Relaxed structures: Fm-3m Pt(100) on Fm-3m LiH(100)

5 cells of Pt(100) on 5 of LiH(100), with [03-1] along [01-3]; the film is strained by +1.4% and +1.4% in the plane and −2.3% along its normal. The learned potential PET-MAD placed the film on the substrate, for up to three pairs of terminations. DFT then relaxed up to 6 Å on each side of the interface, with the rest of the substrate held and the rest of the film rigid, and the same atoms of each slab alone.

The interface (H45Li45Pt30), relaxed in r2SCAN+rVV10:
120
Lattice="2.822 5.6441 0 -5.6441 2.822 0 0 0 43.2" pbc="T T F"
H -1.411 1.412 7.616
H -4.233 4.234 7.616
H -1.411 4.234 7.616
H 1.411 4.234 7.616
H -1.411 7.056 7.616
Li -2.823 2.821 7.679
Li -0.001 2.821 7.679
Li -2.823 5.643 7.679
Li -0.001 5.643 7.679
Li 2.821 5.643 7.679
Li -1.413 1.412 9.599
H -5.643 2.823 9.603
H -2.821 2.823 9.603
H 0.001 2.823 9.603
Li -4.235 4.234 9.599
Li -1.413 4.234 9.599
Li 1.409 4.234 9.599
H -2.821 5.645 9.603
H 0.001 5.645 9.603
Li -1.413 7.056 9.599
Li 0 0 11.581
H -1.411 1.411 11.581
Li -2.822 2.822 11.581
Li 0 2.822 11.581
H -4.233 4.233 11.581
H -1.411 4.233 11.581
H 1.411 4.233 11.581
Li -2.822 5.644 11.581
Li 0 5.644 11.581
H -1.411 7.055 11.581
H 0 0 13.577
Li -1.411 1.411 13.577
H -2.822 2.822 13.577
H 0 2.822 13.577
Li -4.233 4.233 13.577
Li -1.411 4.233 13.577
Li 1.411 4.233 13.577
H -2.822 5.644 13.577
H 0 5.644 13.577
Li -1.411 7.055 13.577
Li 0 0 15.572
H -1.411 1.411 15.572
Li -2.822 2.822 15.572
Li 0 2.822 15.572
H -4.233 4.233 15.572
H -1.411 4.233 15.572
H 1.411 4.233 15.572
Li -2.822 5.644 15.572
Li 0 5.644 15.572
H -1.411 7.055 15.572
H 0 0 17.568
Li -1.411 1.411 17.568
H -2.822 2.822 17.568
H 0 2.822 17.568
Li -4.233 4.233 17.568
Li -1.411 4.233 17.568
Li 1.411 4.233 17.568
H -2.822 5.644 17.568
H 0 5.644 17.568
Li -1.411 7.055 17.568
Li 0.001 0.008 19.512
H -1.395 1.393 19.533
Li -2.822 2.845 19.548
H -4.239 4.228 19.543
H -1.422 4.244 19.523
H 1.429 4.247 19.544
Li -0.002 5.634 19.538
H -1.433 7.065 19.536
Li -0.001 2.811 19.552
Li -2.825 5.641 19.554
Li -1.346 7.046 21.432
Li -1.444 1.435 21.485
H -2.842 2.769 21.451
H 0 2.814 21.454
Li 1.361 4.262 21.474
H 0.021 5.665 21.47
Li -4.254 4.232 21.588
Li -1.369 4.174 21.555
H -2.833 5.775 21.577
H 2.785 5.613 21.788
H -1.585 4.253 23.262
H -4.169 4.272 23.363
Li -2.744 5.575 23.462
Li -5.44 2.856 23.867
Li -2.792 3.317 24.235
H 1.432 4.484 24.251
H -0.956 6.951 24.288
Li 0.686 2.571 24.425
Li -0.536 4.929 24.398
H -1.782 1.925 25.182
Pt -0.5 6.957 25.838
Pt 1.448 4.642 25.875
Pt -0.947 3.002 26.194
Pt -4.914 3.607 26.241
Pt -2.639 5.204 26.157
Pt -1.306 0.957 28.01
Pt -0.648 4.998 28.005
Pt -2.37 7.22 28.035
Pt 1.026 2.775 28.067
Pt -2.942 3.241 28.064
Pt -0.973 2.987 29.944
Pt -4.929 3.569 29.95
Pt 1.282 4.688 29.965
Pt -2.642 5.255 29.955
Pt -0.399 6.949 29.959
Pt -1.248 1.023 31.852
Pt 1.009 2.716 31.852
Pt -2.941 3.281 31.852
Pt -0.684 4.974 31.852
Pt -2.377 7.231 31.852
Pt -0.965 2.998 33.768
Pt -4.916 3.562 33.768
Pt 1.293 4.691 33.768
Pt -2.658 5.255 33.768
Pt -0.401 6.949 33.768
Pt -1.248 1.023 35.635
Pt 1.01 2.716 35.635
Pt -2.941 3.281 35.635
Pt -0.683 4.974 35.635
Pt -2.377 7.231 35.635

The strained slab of Fm-3m Pt(100) alone (Pt30), relaxed in r2SCAN+rVV10:
30
Lattice="2.822 5.6441 0 -5.6441 2.822 0 0 0 23.04" pbc="T T F"
Pt -0.963 3.015 6.803
Pt -4.914 3.579 6.803
Pt 1.295 4.708 6.803
Pt -2.656 5.272 6.803
Pt -0.399 6.965 6.803
Pt -1.245 1.039 8.665
Pt 1.013 2.732 8.665
Pt -2.938 3.297 8.665
Pt -0.681 4.99 8.666
Pt -2.374 7.248 8.665
Pt -0.964 3.015 10.567
Pt -4.914 3.579 10.567
Pt 1.294 4.708 10.567
Pt -2.657 5.272 10.567
Pt -0.399 6.965 10.567
Pt -1.246 1.039 12.476
Pt 1.012 2.733 12.476
Pt -2.939 3.297 12.476
Pt -0.681 4.99 12.476
Pt -2.375 7.248 12.476
Pt -0.962 3.014 14.392
Pt -4.913 3.579 14.392
Pt 1.295 4.707 14.392
Pt -2.656 5.272 14.392
Pt -0.398 6.965 14.392
Pt -1.245 1.039 16.26
Pt 1.012 2.733 16.26
Pt -2.938 3.297 16.26
Pt -0.681 4.99 16.26
Pt -2.374 7.248 16.26
